Relaxed surfaces of Ni4Ga3CdBi (P4/nmm)

Miller indices refer to the conventional cell with roughly a = 4.2 Å, c = 14.5 Å. A slab's termination, or an adsorbate's site, needn't be the most stable one. Unless it was free, the lattice is the bulk crystal's, which may come from another functional.

A (001) slab (2 Bi, 2 Cd, 6 Ga and 8 Ni atoms), relaxed in RPBE:
18
Lattice="4.3647 0 0 0 4.3647 0 0 0 26.4876" pbc="T T F"
Bi 3.274 3.274 7.19
Cd 1.091 1.091 7.504
Ni 3.274 1.091 9.224
Ni 1.091 3.274 9.224
Ga 3.274 3.274 10.431
Ga 1.091 1.091 10.489
Ni 3.274 1.091 11.9
Ni 1.091 3.274 11.9
Ga 3.274 3.274 13.228
Ga 1.091 1.091 13.259
Ni 3.274 1.091 14.588
Ni 1.091 3.274 14.588
Ga 3.274 3.274 15.998
Ga 1.091 1.091 16.056
Ni 3.274 1.091 17.264
Ni 1.091 3.274 17.264
Cd 3.274 3.274 18.983
Bi 1.091 1.091 19.298

A (001) slab with H added as an adsorbate (4 Bi, 4 Cd, 12 Ga, 1 H and 16 Ni atoms), relaxed in RPBE with the first 20 atoms held:
37
Lattice="4.3647 4.3647 0 -4.3647 4.3647 0 0 0 26.4876" pbc="T T F"
Bi -1.091 3.274 5.94
Bi 3.274 3.274 5.94
Cd 1.091 1.091 6.254
Cd 1.091 5.456 6.254
Ni -1.091 1.091 7.974
Ni -3.274 3.274 7.974
Ni 1.091 3.274 7.974
Ni -1.091 5.456 7.974
Ga 1.091 1.091 9.239
Ga -1.091 3.274 9.181
Ga 3.274 3.274 9.181
Ga 1.091 5.456 9.239
Ni -1.091 1.091 10.65
Ni -3.274 3.274 10.65
Ni 1.091 3.274 10.65
Ni -1.091 5.456 10.65
Ga 1.091 1.091 12.009
Ga -1.091 3.274 11.978
Ga 3.274 3.274 11.978
Ga 1.091 5.456 12.009
Ni -1.091 1.096 13.331
Ni -3.269 3.274 13.331
Ni 1.086 3.274 13.331
Ni -1.091 5.451 13.331
Ga 3.274 3.274 14.738
Ga 1.091 1.091 14.794
Ga -1.091 3.274 14.783
Ga 1.091 5.456 14.794
Ni 1.157 3.274 16.021
Ni 3.274 5.39 16.021
Ni -1.091 5.522 16.021
Ni 1.025 7.638 16.021
Cd -1.091 3.274 17.713
Bi 1.091 1.091 17.945
Bi 1.091 5.456 17.945
Cd 3.274 3.274 17.953
H 3.274 3.274 19.702

A (001) slab with H added as an adsorbate (4 Bi, 4 Cd, 12 Ga, 1 H and 16 Ni atoms), relaxed in RPBE with the first 20 atoms held:
37
Lattice="4.3647 4.3647 0 -4.3647 4.3647 0 0 0 26.4876" pbc="T T F"
Bi -1.091 3.274 5.94
Bi 3.274 3.274 5.94
Cd 1.091 1.091 6.254
Cd 1.091 5.456 6.254
Ni -1.091 1.091 7.974
Ni -3.274 3.274 7.974
Ni 1.091 3.274 7.974
Ni -1.091 5.456 7.974
Ga 1.091 1.091 9.239
Ga -1.091 3.274 9.181
Ga 3.274 3.274 9.181
Ga 1.091 5.456 9.239
Ni -1.091 1.091 10.65
Ni -3.274 3.274 10.65
Ni 1.091 3.274 10.65
Ni -1.091 5.456 10.65
Ga 1.091 1.091 12.009
Ga -1.091 3.274 11.978
Ga 3.274 3.274 11.978
Ga 1.091 5.456 12.009
Ni -3.274 3.316 13.325
Ni 1.091 3.313 13.337
Ni -1.109 5.405 13.336
Ni 3.291 5.405 13.336
Ga -1.094 3.199 14.747
Ga -1.088 7.564 14.747
Ga 1.091 1.161 14.834
Ga 1.091 5.551 14.766
Ni -3.274 3.382 15.978
Ni 1.091 3.418 15.975
Ni -1.066 5.336 16.002
Ni 3.249 5.336 16.002
H 1.091 3.033 17.495
Cd -0.968 3.114 17.758
Cd -1.214 7.478 17.758
Bi 1.091 5.585 18.031
Bi -3.274 4.929 18.273
